Relaxed structures: bilayer NaInI4O12

The layers stand free in vacuum.

One layer alone (4 I, 1 In, 1 Na and 12 O atoms), relaxed in r2SCAN+rVV10:
18
Lattice="4.8774 0 0 0 7.1509 0 0 0 29.16" pbc="T T F"
O 3.619 5.194 14.966
O 3.795 2.357 15.215
I 2.946 3.801 15.876
I 2.487 0.211 16.21
O 1.465 5.949 16.811
O 1.569 1.599 16.851
O 3.964 3.997 17.41
O 3.767 0.131 17.512
Na 0.001 2.082 18.403
In 0 5.657 18.403
O 1.111 4.031 19.291
O 0.91 0.167 19.395
O 3.308 2.564 19.955
O 3.414 5.364 19.995
I 2.39 3.952 20.595
I 1.931 0.361 20.928
O 1.083 1.803 21.593
O 1.259 6.117 21.837
